Relaxed point defects in Cd3ZnTe4 (I-42m)

Each is one defect in a periodic cell, named by the atoms that it adds and removes. Nearby atoms may have rearranged, and its site needn't be the most stable one. Unless it was free, the lattice is the bulk crystal's, which may come from another functional.

One interstitial Na atom (Cd48NaTe64Zn16, charge +1), relaxed in r2SCAN:
129
Lattice="0 -12.9014 -12.8576 -12.9014 0 -12.8576 12.9014 0 -12.8576" pbc="T T T"
Cd 0.01 -12.89 -38.53
Cd -3.211 -12.882 -35.329
Cd 3.227 -12.897 -35.346
Cd -0.001 -9.674 -35.345
Te 1.536 -11.364 -33.68
Zn -6.426 -12.867 -32.11
Zn 0.007 -12.894 -32.136
Cd -3.213 -9.671 -32.131
Cd 3.221 -9.68 -32.123
Te -1.53 -11.37 -30.599
Te 4.924 -11.369 -30.601
Te 1.532 -7.977 -30.602
Cd -6.414 -9.704 -28.953
Cd -3.217 -12.896 -28.916
Cd 3.22 -12.892 -28.928
Cd 0.009 -9.68 -28.929
Cd -3.204 -6.466 -28.941
Te 8.137 -11.201 -27.251
Te -1.682 -8.139 -27.255
Te 4.765 -8.132 -27.251
Te 1.699 -4.759 -27.252
Te -4.754 -11.204 -27.239
Te 1.692 -11.209 -27.248
Cd -0.001 -12.899 -25.707
Cd 6.433 -12.881 -25.72
Zn -9.713 -9.712 -25.69
Zn -3.217 -9.662 -25.717
Zn 3.228 -9.67 -25.725
Cd 0.018 -6.461 -25.72
Cd 6.455 -6.445 -25.698
Te -8.14 -11.204 -24.171
Te -1.703 -11.203 -24.176
Te 4.757 -11.196 -24.172
Te 11.201 -11.202 -24.169
Te -4.757 -8.099 -24.175
Te 1.704 -8.14 -24.173
Te 8.148 -8.143 -24.172
Te -1.69 -4.761 -24.161
Te 4.758 -4.752 -24.173
Te 1.7 -1.697 -24.17
Na -4.866 -4.869 -24.086
Cd 3.189 -12.867 -22.523
Cd -6.459 -9.666 -22.494
Cd 0.032 -9.709 -22.526
Cd 6.452 -9.663 -22.496
Cd -9.674 -6.461 -22.489
Cd 3.235 -6.445 -22.495
Cd 0.018 -3.205 -22.473
Cd -3.075 -6.576 -22.361
Te -4.907 -4.905 -20.857
Te -4.92 -11.362 -20.837
Te 1.533 -11.364 -20.807
Te 7.984 -11.354 -20.822
Te -7.986 -7.985 -20.818
Te 4.916 -7.982 -20.823
Te 11.366 -7.981 -20.828
Te 1.546 -4.912 -20.823
Te 7.984 -4.912 -20.829
Te -1.532 -1.529 -20.816
Te 4.919 -1.531 -20.829
Te -1.448 -8.076 -20.734
Zn -6.458 -12.895 -19.294
Cd 3.232 -9.668 -19.275
Zn -12.899 -6.457 -19.292
Zn -6.453 -6.452 -19.292
Zn 0.035 -6.424 -19.254
Zn 6.453 -6.447 -19.296
Cd -3.213 -3.212 -19.26
Cd 3.231 -3.21 -19.273
Cd 9.673 -3.225 -19.283
Cd -3.257 -9.712 -19.235
Cd -9.715 -3.257 -19.234
Te 11.372 -4.92 -17.754
Te 7.979 -1.527 -17.754
Te -1.525 -11.377 -17.735
Te 4.91 -11.369 -17.736
Te -4.921 -7.969 -17.745
Te 1.531 -7.99 -17.736
Te 7.983 -7.974 -17.75
Te -7.969 -4.92 -17.745
Te -1.529 -4.916 -17.737
Te 4.927 -4.917 -17.75
Te -4.917 -1.529 -17.736
Te 1.531 -1.529 -17.741
Cd -3.253 -12.881 -16.081
Cd -6.459 -9.667 -16.069
Cd -0.011 -9.673 -16.056
Cd -9.671 -6.455 -16.07
Cd -3.226 -6.445 -16.059
Cd 3.194 -6.411 -16.095
Cd -12.886 -3.249 -16.081
Cd -6.449 -3.223 -16.057
Cd 0.002 -3.215 -16.058
Cd 6.434 -3.202 -16.084
Cd -9.676 -0.007 -16.057
Te 4.67 -8.229 -14.486
Te 1.676 -11.222 -14.397
Te -1.694 -8.137 -14.392
Te -4.759 -4.757 -14.393
Te 1.693 -4.753 -14.38
Te 8.134 -4.766 -14.403
Te -8.14 -1.688 -14.392
Te -1.69 -1.688 -14.39
Te 4.759 -1.682 -14.397
Te 11.245 -1.654 -14.433
Cd 6.314 -6.578 -13.01
Zn -3.227 -9.669 -12.856
Zn -9.669 -3.224 -12.856
Zn -3.225 -3.224 -12.857
Zn 3.234 -3.215 -12.857
Zn 9.753 -3.144 -12.93
Cd -0.007 -6.448 -12.841
Cd -6.448 -0.004 -12.841
Te 1.694 -8.14 -11.312
Te -1.698 -4.754 -11.316
Te 4.796 -4.756 -11.314
Te -4.753 -1.695 -11.317
Te 1.696 -1.701 -11.316
Te 8.137 -1.689 -11.305
Cd -3.227 -6.446 -9.639
Cd -6.45 -3.222 -9.641
Cd -0.009 -3.225 -9.64
Cd -3.228 -0.003 -9.64
Cd 6.323 -3.075 -9.502
Te 1.534 -4.919 -7.978
Te -1.538 -1.534 -7.97
Te 4.824 -1.448 -7.875
Zn -0.01 -0.007 -6.43
Te 1.521 -1.523 -4.877
